Relaxed structures: Pm-3m FeNi3(100) on P41212 SiO2(001)

2 cells of FeNi3(100) on 1 of SiO2(001), with [01-1] along [100]; the film is strained by −0.1% and −0.1% in the plane and +0.1% along its normal. The learned potential PET-MAD placed the film on the substrate, for up to three pairs of terminations. DFT then relaxed up to 6 Å on each side of the interface, with the rest of the substrate held and the rest of the film rigid, and the same atoms of each slab alone.

The interface (8 Fe, 24 Ni, 22 O and 11 Si atoms), relaxed in r2SCAN+rVV10:
65
Lattice="4.9536 0 0 0 4.9536 0 0 0 44.8" pbc="T T F"
O 4.165 1.311 6.638
Si 0.475 0.944 7.382
O 1.103 4.433 7.549
O 1.343 1.916 8.318
Si 1.529 3.457 8.768
O 3.064 3.668 9.205
O 0.587 3.775 10.047
Si 4 3.99 10.48
O 3.791 0.576 10.918
O 3.651 3.046 11.738
Si 3.441 1.513 12.188
O 1.908 1.302 12.638
O 4.385 1.174 13.452
Si 0.964 0.964 13.902
O 1.174 4.385 14.352
O 1.302 1.908 15.166
Si 1.513 3.441 15.616
O 3.046 3.651 16.066
O 0.569 3.779 16.88
Si 3.989 3.989 17.329
O 3.779 0.569 17.779
O 3.651 3.046 18.593
Si 3.441 1.513 19.043
O 1.906 1.246 19.466
O 4.387 1.225 20.32
Si 0.964 0.95 20.743
O 1.056 4.358 21.203
O 1.433 1.881 21.977
Si 1.542 3.423 22.423
O 3.057 3.825 22.804
O 0.564 3.622 23.725
Si 3.974 4.191 24.103
O 4.229 0.855 24.304
Fe 3.047 1.13 25.819
Fe 0.843 3.41 25.85
Ni 0.636 0.99 25.912
Ni 3.235 3.525 26.072
Ni 1.911 2.248 27.682
Ni 4.423 2.245 27.687
Ni 4.429 4.743 27.702
Ni 1.919 4.763 27.667
Fe 3.18 1.016 29.423
Fe 0.691 3.507 29.422
Ni 3.161 3.495 29.427
Ni 0.703 1.028 29.458
Ni 1.935 2.262 31.187
Ni 4.412 2.262 31.187
Ni 1.935 4.739 31.187
Ni 4.412 4.739 31.187
Ni 0.697 1.024 32.94
Fe 3.173 1.024 32.94
Fe 0.697 3.501 32.94
Ni 3.173 3.501 32.94
Ni 1.935 2.262 34.694
Ni 4.412 2.262 34.694
Ni 1.935 4.739 34.694
Ni 4.412 4.739 34.694
Ni 0.697 1.024 36.447
Fe 3.173 1.024 36.447
Fe 0.697 3.501 36.447
Ni 3.173 3.501 36.447
Ni 1.935 2.262 38.2
Ni 4.412 2.262 38.2
Ni 1.935 4.739 38.2
Ni 4.412 4.739 38.2

The strained slab of Pm-3m FeNi3(100) alone (8 Fe and 24 Ni atoms), relaxed in r2SCAN+rVV10:
32
Lattice="4.9536 0 0 0 4.9536 0 0 0 25.6" pbc="T T F"
Fe 3.449 0.988 6.624
Fe 0.972 3.465 6.624
Ni 0.972 0.988 6.742
Ni 3.449 3.465 6.742
Ni 2.21 2.227 8.409
Ni 4.687 2.227 8.409
Ni 2.21 4.704 8.409
Ni 4.687 4.704 8.409
Ni 0.972 0.988 10.174
Fe 3.449 0.988 10.159
Fe 0.972 3.465 10.159
Ni 3.449 3.465 10.174
Ni 2.21 2.227 11.923
Ni 4.687 2.227 11.923
Ni 2.21 4.704 11.923
Ni 4.687 4.704 11.923
Ni 0.972 0.988 13.677
Fe 3.449 0.988 13.677
Fe 0.972 3.465 13.677
Ni 3.449 3.465 13.677
Ni 2.21 2.227 15.43
Ni 4.687 2.227 15.43
Ni 2.21 4.704 15.43
Ni 4.687 4.704 15.43
Ni 0.972 0.988 17.183
Fe 3.449 0.988 17.183
Fe 0.972 3.465 17.183
Ni 3.449 3.465 17.183
Ni 2.21 2.227 18.937
Ni 4.687 2.227 18.937
Ni 2.21 4.704 18.937
Ni 4.687 4.704 18.937

The interface (8 Fe, 24 Ni, 22 O and 11 Si atoms), relaxed in r2SCAN+rVV10:
65
Lattice="4.9536 0 0 0 4.9536 0 0 0 46.08" pbc="T T F"
O 3.043 1.301 7.077
Si 1.907 0.943 8.002
O 1.261 4.457 8.302
O 1.221 1.936 9.074
Si 1.504 3.454 9.549
O 3.039 3.633 10.021
O 0.56 3.786 10.809
Si 3.986 3.989 11.277
O 3.769 0.571 11.72
O 3.651 3.046 12.541
Si 3.441 1.513 12.991
O 1.908 1.302 13.441
O 4.385 1.174 14.255
Si 0.964 0.964 14.705
O 1.174 4.385 15.155
O 1.302 1.908 15.969
Si 1.513 3.441 16.419
O 3.046 3.651 16.869
O 0.569 3.779 17.683
Si 3.989 3.989 18.133
O 3.779 0.569 18.582
O 3.651 3.046 19.396
Si 3.441 1.513 19.846
O 1.896 1.331 20.275
O 4.376 1.151 21.112
Si 0.966 0.972 21.544
O 1.247 4.397 21.973
O 1.296 1.924 22.803
Si 1.615 3.447 23.215
O 3.172 3.58 23.607
O 0.674 3.852 24.504
Si 4.092 3.28 24.927
O 4.353 1.665 25.163
Fe 3.164 1.422 26.664
Ni 0.751 1.56 26.741
Fe 0.968 4.094 26.652
Ni 3.354 3.982 26.885
Ni 2.024 0.303 28.504
Ni 4.54 0.306 28.508
Ni 2.033 2.75 28.486
Ni 4.545 2.768 28.522
Fe 3.296 1.542 30.239
Fe 0.808 4.003 30.245
Ni 3.276 4.017 30.247
Ni 0.82 1.53 30.276
Ni 2.05 0.296 32.007
Ni 4.527 0.296 32.007
Ni 2.05 2.773 32.007
Ni 4.527 2.773 32.007
Ni 0.812 1.535 33.76
Fe 3.289 1.535 33.76
Fe 0.812 4.012 33.76
Ni 3.289 4.012 33.76
Ni 2.05 0.296 35.513
Ni 4.527 0.296 35.513
Ni 2.05 2.773 35.513
Ni 4.527 2.773 35.513
Ni 0.812 1.535 37.266
Fe 3.289 1.535 37.266
Fe 0.812 4.012 37.266
Ni 3.289 4.012 37.266
Ni 2.05 0.296 39.02
Ni 4.527 0.296 39.02
Ni 2.05 2.773 39.02
Ni 4.527 2.773 39.02

The interface (8 Fe, 24 Ni, 22 O and 11 Si atoms), relaxed in r2SCAN+rVV10:
65
Lattice="4.9536 0 0 0 4.9536 0 0 0 44.8" pbc="T T F"
O 4.165 1.311 6.647
Si 0.475 0.944 7.392
O 1.103 4.433 7.559
O 1.343 1.916 8.327
Si 1.529 3.457 8.777
O 3.064 3.668 9.215
O 0.587 3.775 10.057
Si 4 3.99 10.49
O 3.791 0.576 10.928
O 3.651 3.046 11.748
Si 3.441 1.513 12.198
O 1.908 1.302 12.647
O 4.385 1.174 13.461
Si 0.964 0.964 13.911
O 1.174 4.385 14.361
O 1.302 1.908 15.175
Si 1.513 3.441 15.625
O 3.046 3.651 16.075
O 0.569 3.779 16.889
Si 3.989 3.989 17.339
O 3.779 0.569 17.789
O 3.651 3.046 18.603
Si 3.441 1.513 19.053
O 1.908 1.252 19.49
O 4.383 1.217 20.328
Si 0.958 0.941 20.757
O 1.055 4.346 21.206
O 1.391 1.867 22.009
Si 1.49 3.412 22.448
O 3.001 3.798 22.855
O 0.499 3.642 23.727
Si 3.925 4.191 24.137
O 4.095 0.852 24.355
Ni 0.404 1 25.855
Ni 2.846 1.004 25.85
Ni 0.473 3.418 25.888
Ni 2.913 3.418 25.991
Ni 1.648 2.157 27.636
Fe 4.153 2.179 27.604
Fe 1.65 4.682 27.585
Ni 4.158 4.659 27.633
Ni 0.416 0.944 29.392
Ni 2.894 0.945 29.375
Ni 0.422 3.424 29.378
Ni 2.892 3.426 29.365
Ni 1.654 2.186 31.124
Fe 4.131 2.186 31.124
Fe 1.654 4.663 31.124
Ni 4.131 4.663 31.124
Ni 0.416 0.948 32.878
Ni 2.893 0.948 32.878
Ni 0.416 3.425 32.878
Ni 2.893 3.425 32.878
Ni 1.654 2.186 34.631
Fe 4.131 2.186 34.631
Fe 1.654 4.663 34.631
Ni 4.131 4.663 34.631
Ni 0.416 0.948 36.384
Ni 2.893 0.948 36.384
Ni 0.416 3.425 36.384
Ni 2.893 3.425 36.384
Ni 1.654 2.186 38.138
Fe 4.131 2.186 38.138
Fe 1.654 4.663 38.138
Ni 4.131 4.663 38.138

The strained slab of Pm-3m FeNi3(100) alone (8 Fe and 24 Ni atoms), relaxed in r2SCAN+rVV10:
32
Lattice="4.9536 0 0 0 4.9536 0 0 0 25.6" pbc="T T F"
Ni 0.402 0.944 6.723
Ni 2.879 0.944 6.723
Ni 0.402 3.421 6.723
Ni 2.879 3.421 6.723
Ni 1.641 2.183 8.419
Fe 4.118 2.183 8.376
Fe 1.641 4.659 8.376
Ni 4.118 4.659 8.419
Ni 0.402 0.944 10.172
Ni 2.879 0.944 10.172
Ni 0.402 3.421 10.172
Ni 2.879 3.421 10.172
Ni 1.641 2.183 11.923
Fe 4.118 2.183 11.923
Fe 1.641 4.66 11.923
Ni 4.118 4.66 11.923
Ni 0.402 0.944 13.677
Ni 2.879 0.944 13.677
Ni 0.402 3.421 13.677
Ni 2.879 3.421 13.677
Ni 1.641 2.183 15.43
Fe 4.118 2.183 15.43
Fe 1.641 4.66 15.43
Ni 4.118 4.66 15.43
Ni 0.402 0.944 17.183
Ni 2.879 0.944 17.183
Ni 0.402 3.421 17.183
Ni 2.879 3.421 17.183
Ni 1.641 2.183 18.937
Fe 4.118 2.183 18.937
Fe 1.641 4.66 18.937
Ni 4.118 4.66 18.937
